Relaxed surfaces of Ga2AlN3 (Imm2)

Miller indices refer to the conventional cell with roughly a = 3.2 Å, b = 9.5 Å, c = 4.5 Å. A slab's termination, or an adsorbate's site, needn't be the most stable one. Unless it was free, the lattice is the bulk crystal's, which may come from another functional.

A (010) slab (2 Al, 4 Ga and 6 N atoms), relaxed in RPBE:
12
Lattice="3.2053 0 0 0 4.5282 0 0 0 21.9367" pbc="T T F"
N 1.603 1.115 6.985
Ga 0 0.177 7.187
Al 1.603 2.24 8.511
N 0 3.287 8.551
N 1.603 1.141 10.12
Ga 0 4.5 10.177
Ga 1.603 2.236 11.76
N 0 3.405 11.817
N 1.603 1.023 13.386
Al 0 4.505 13.425
Ga 1.603 2.441 14.75
N 0 3.379 14.952

A (010) slab with H added as an adsorbate (4 Al, 8 Ga, 1 H and 12 N atoms, net moment 0.8 μB), relaxed in RPBE with the first 12 atoms held:
25
Lattice="3.2053 4.5282 0 -3.2053 4.5282 0 0 0 21.9367" pbc="T T F"
N -1.603 5.643 5.735
N 1.603 5.643 5.735
Ga 0 0.177 5.937
Ga 0 4.705 5.937
N 0 3.287 7.301
Al -1.603 6.769 7.261
Al 1.603 6.769 7.261
N 0 7.815 7.301
Ga 0 4.5 8.927
N -1.603 5.669 8.87
N 1.603 5.669 8.87
Ga 0 9.028 8.927
Ga -1.61 6.75 10.537
Ga 1.609 6.775 10.492
N 0.005 3.406 10.569
N -0.005 7.921 10.578
Al -3.205 4.527 12.112
N -1.599 5.551 12.13
N 1.599 5.56 12.135
Al 0.002 4.493 12.181
Ga -1.525 2.413 13.488
N 0.019 3.406 13.722
N -0.009 7.862 13.669
Ga 1.516 2.182 13.813
H 0.063 8.436 14.52

A (010) slab (4 Al, 8 Ga and 12 N atoms), relaxed in RPBE with the first 12 atoms held:
24
Lattice="3.2053 4.5282 0 -3.2053 4.5282 0 0 0 21.9367" pbc="T T F"
N -1.603 5.643 5.735
N 1.603 5.643 5.735
Ga 0 0.177 5.937
Ga 0 4.705 5.937
N 0 3.287 7.301
Al -1.603 6.769 7.261
Al 1.603 6.769 7.261
N 0 7.815 7.301
Ga 0 4.5 8.927
N -1.603 5.669 8.87
N 1.603 5.669 8.87
Ga 0 9.028 8.927
Ga -1.606 6.762 10.514
Ga 1.599 6.764 10.513
N -0.003 3.406 10.57
N -0.004 7.934 10.569
N -1.609 5.553 12.14
N 1.596 5.553 12.139
Al -0.006 4.506 12.179
Al -0.006 9.034 12.179
Ga -1.61 2.443 13.504
Ga 1.594 2.442 13.503
N -0.007 3.383 13.709
N -0.008 7.91 13.707

A (010) slab with CO added as an adsorbate (8 Al, 1 C, 16 Ga, 24 N and 1 O atoms), relaxed in r2SCAN with the first 24 atoms held:
50
Lattice="6.302 4.4513 0 -6.302 4.4513 0 0 0 21.8023" pbc="T T F"
N -4.727 5.538 5.745
N -1.576 5.538 5.745
N 1.576 5.538 5.745
N 4.727 5.538 5.745
Ga 0 0.166 5.928
Ga -3.151 4.617 5.928
Ga 0 4.617 5.928
Ga 3.151 4.617 5.928
Al -1.576 2.207 7.237
Al 1.576 2.207 7.237
Al -1.576 6.658 7.237
Al 1.576 6.658 7.237
N -3.151 3.241 7.28
N 0 3.241 7.28
N 3.151 3.241 7.28
N 0 7.692 7.28
N -1.576 1.122 8.82
N 1.576 1.122 8.82
N -1.576 5.573 8.82
N 1.576 5.573 8.82
Ga -3.151 4.427 8.875
Ga 0 4.427 8.875
Ga 3.151 4.427 8.875
Ga 0 8.878 8.875
Ga -1.575 2.199 10.437
Ga 1.575 2.2 10.427
Ga -1.575 6.653 10.423
Ga 1.576 6.651 10.427
N -3.152 3.347 10.482
N 0.001 3.347 10.482
N 3.149 3.346 10.484
N 0.002 7.797 10.484
N -4.716 5.469 12.028
N -1.575 5.465 12.02
N 1.566 5.469 12.028
N 4.727 5.471 12.008
Al -3.144 4.418 12.074
Al -0.007 4.418 12.074
Al 3.153 4.446 12.052
Al -0.002 8.897 12.052
Ga 1.579 2.406 13.37
Ga -1.575 6.84 13.351
Ga 1.572 6.858 13.37
Ga -1.575 2.312 13.471
N -3.145 3.303 13.562
N -0.005 3.303 13.563
N 3.163 3.334 13.565
N -0.011 7.785 13.565
C 4.727 5.358 15.212
O 4.729 4.898 16.239

A (010) slab with CO added as an adsorbate (8 Al, 1 C, 16 Ga, 24 N and 1 O atoms), relaxed in r2SCAN with the first 24 atoms held:
50
Lattice="6.302 4.4513 0 -6.302 4.4513 0 0 0 21.8023" pbc="T T F"
N -4.727 5.538 5.745
N -1.576 5.538 5.745
N 1.576 5.538 5.745
N 4.727 5.538 5.745
Ga 0 0.166 5.928
Ga -3.151 4.617 5.928
Ga 0 4.617 5.928
Ga 3.151 4.617 5.928
Al -1.576 2.207 7.237
Al 1.576 2.207 7.237
Al -1.576 6.658 7.237
Al 1.576 6.658 7.237
N -3.151 3.241 7.28
N 0 3.241 7.28
N 3.151 3.241 7.28
N 0 7.692 7.28
N -1.576 1.122 8.82
N 1.576 1.122 8.82
N -1.576 5.573 8.82
N 1.576 5.573 8.82
Ga -3.151 4.427 8.875
Ga 0 4.427 8.875
Ga 3.151 4.427 8.875
Ga 0 8.878 8.875
Ga -1.57 2.205 10.423
Ga 1.568 2.204 10.425
Ga -1.579 6.641 10.442
Ga 1.582 6.648 10.446
N -3.15 3.342 10.471
N 3.151 3.333 10.466
N -0.002 3.362 10.492
N 0 7.784 10.489
Al -3.162 4.406 12.047
Al 3.154 4.413 12.024
N -4.733 5.456 12.022
N -1.605 5.488 12.036
N 1.595 5.474 12.016
N 4.736 5.45 12.006
Al 0.009 8.87 12.035
Al -0.007 4.468 12.079
Ga -1.54 2.394 13.341
Ga 1.521 2.403 13.351
N -3.098 3.324 13.539
N -0.013 3.337 13.549
Ga -1.832 6.706 13.524
N -0.147 7.789 13.524
N 3.043 3.382 13.556
Ga 1.871 6.545 13.611
C 0.203 6.906 14.451
O -0.714 6.224 15.043

A (010) slab (8 Al, 16 Ga and 24 N atoms), relaxed in HSE06+D4 with the first 24 atoms held:
48
Lattice="6.302 4.4513 0 -6.302 4.4513 0 0 0 21.8023" pbc="T T F"
N -4.727 5.538 5.745
N -1.576 5.538 5.745
N 1.576 5.538 5.745
N 4.727 5.538 5.745
Ga 0 0.166 5.928
Ga -3.151 4.617 5.928
Ga 0 4.617 5.928
Ga 3.151 4.617 5.928
Al -1.576 2.207 7.237
Al 1.576 2.207 7.237
Al -1.576 6.658 7.237
Al 1.576 6.658 7.237
N -3.151 3.241 7.28
N 0 3.241 7.28
N 3.151 3.241 7.28
N 0 7.692 7.28
N -1.576 1.122 8.82
N 1.576 1.122 8.82
N -1.576 5.573 8.82
N 1.576 5.573 8.82
Ga -3.151 4.427 8.875
Ga 0 4.427 8.875
Ga 3.151 4.427 8.875
Ga 0 8.878 8.875
Ga -1.576 2.205 10.406
Ga 1.576 2.205 10.406
Ga -1.576 6.657 10.406
Ga 1.576 6.657 10.406
N -3.151 3.343 10.462
N 0 3.343 10.462
N 3.151 3.343 10.462
N 0 7.794 10.462
Al -3.151 4.436 12.028
Al 0 4.436 12.028
Al 3.151 4.436 12.028
N -4.727 5.466 11.984
N -1.576 5.466 11.984
N 1.576 5.466 11.984
N 4.727 5.466 11.984
Al 0 8.887 12.028
Ga -1.576 2.395 13.319
Ga 1.576 2.395 13.319
Ga -1.576 6.847 13.319
Ga 1.576 6.847 13.319
N -3.151 3.307 13.507
N 0 3.307 13.507
N 3.151 3.307 13.507
N 0 7.759 13.507

A (010) slab with CO added as an adsorbate (8 Al, 1 C, 16 Ga, 24 N and 1 O atoms), relaxed in HSE06+D4 with the first 24 atoms held:
50
Lattice="6.302 4.4513 0 -6.302 4.4513 0 0 0 21.8023" pbc="T T F"
N -4.727 5.538 5.745
N -1.576 5.538 5.745
N 1.576 5.538 5.745
N 4.727 5.538 5.745
Ga 0 0.166 5.928
Ga -3.151 4.617 5.928
Ga 0 4.617 5.928
Ga 3.151 4.617 5.928
Al -1.576 2.207 7.237
Al 1.576 2.207 7.237
Al -1.576 6.658 7.237
Al 1.576 6.658 7.237
N -3.151 3.241 7.28
N 0 3.241 7.28
N 3.151 3.241 7.28
N 0 7.692 7.28
N -1.576 1.122 8.82
N 1.576 1.122 8.82
N -1.576 5.573 8.82
N 1.576 5.573 8.82
Ga -3.151 4.427 8.875
Ga 0 4.427 8.875
Ga 3.151 4.427 8.875
Ga 0 8.878 8.875
Ga -1.57 2.21 10.4
Ga 1.569 2.209 10.403
N -3.15 3.336 10.45
N 3.152 3.328 10.445
Ga -1.578 6.646 10.42
Ga 1.582 6.653 10.423
N -0.002 3.357 10.471
N 0.001 7.78 10.467
Al -3.162 4.409 12.009
Al 3.157 4.413 11.986
Al -0.008 4.47 12.041
N -4.732 5.456 11.986
N -1.605 5.485 11.995
N 1.597 5.47 11.975
N 4.737 5.451 11.97
Al 0.01 8.875 11.995
Ga -1.537 2.398 13.288
Ga 1.523 2.406 13.298
N -3.094 3.319 13.488
N -0.011 3.332 13.496
N 3.045 3.375 13.503
Ga 1.869 6.553 13.542
Ga -1.828 6.71 13.466
N -0.146 7.785 13.468
C 0.207 6.91 14.393
O -0.707 6.233 14.981

A (010) slab with CO added as an adsorbate (8 Al, 1 C, 16 Ga, 24 N and 1 O atoms), relaxed in HSE06+D4 with the first 24 atoms held:
50
Lattice="6.302 4.4513 0 -6.302 4.4513 0 0 0 21.8023" pbc="T T F"
N -4.727 5.538 5.745
N -1.576 5.538 5.745
N 1.576 5.538 5.745
N 4.727 5.538 5.745
Ga 0 0.166 5.928
Ga -3.151 4.617 5.928
Ga 0 4.617 5.928
Ga 3.151 4.617 5.928
Al -1.576 2.207 7.237
Al 1.576 2.207 7.237
Al -1.576 6.658 7.237
Al 1.576 6.658 7.237
N -3.151 3.241 7.28
N 0 3.241 7.28
N 3.151 3.241 7.28
N 0 7.692 7.28
N -1.576 1.122 8.82
N 1.576 1.122 8.82
N -1.576 5.573 8.82
N 1.576 5.573 8.82
Ga -3.151 4.427 8.875
Ga 0 4.427 8.875
Ga 3.151 4.427 8.875
Ga 0 8.878 8.875
Ga -1.576 2.205 10.413
Ga 1.574 2.204 10.405
Ga -1.576 6.657 10.4
Ga 1.577 6.656 10.405
N -3.152 3.343 10.461
N 0.001 3.343 10.461
N 3.149 3.342 10.463
N 0.002 7.793 10.463
Al -3.145 4.423 12.034
Al -0.006 4.423 12.034
Al 3.153 4.448 12.017
N -4.718 5.469 11.99
N -1.576 5.465 11.982
N 1.567 5.469 11.99
N 4.726 5.47 11.971
Al -0.002 8.899 12.016
Ga 1.58 2.411 13.314
Ga -1.576 6.844 13.296
Ga 1.571 6.863 13.314
Ga -1.576 2.327 13.404
N -3.148 3.301 13.51
N -0.004 3.301 13.51
N 3.162 3.327 13.514
N -0.011 7.779 13.514
C 4.723 5.358 15.189
O 4.718 4.858 16.189

A (010) slab (5 Al, 10 Ga and 15 N atoms), relaxed in r2SCAN with the first 10 atoms held:
30
Lattice="3.1499 0 0 0 4.4499 0 0 0 35.9721" pbc="T T F"
Ga 1.575 2.225 14.829
N 0 3.366 14.8
Ga 0 0 16.419
N 1.575 1.141 16.447
Al 1.575 2.228 17.986
N 0 3.283 17.986
N 1.575 1.141 19.525
Ga 0 0 19.553
Ga 1.575 2.225 21.143
N 0 3.366 21.172
N 1.575 1.109 6.991
Ga 0 0.188 7.173
Al 1.575 2.227 8.485
N 0 3.261 8.527
Ga 0 0 10.116
N 1.575 1.146 10.069
Ga 1.575 2.221 11.688
N 0 3.364 11.725
Al 0 0.005 13.263
N 1.575 1.058 13.261
Al 0 0.005 22.709
N 1.575 1.058 22.711
N 0 3.364 24.247
Ga 1.575 2.221 24.284
Ga 0 0 25.856
N 1.575 1.146 25.904
N 0 3.261 27.445
Al 1.575 2.227 27.487
Ga 0 0.188 28.799
N 1.575 1.109 28.982
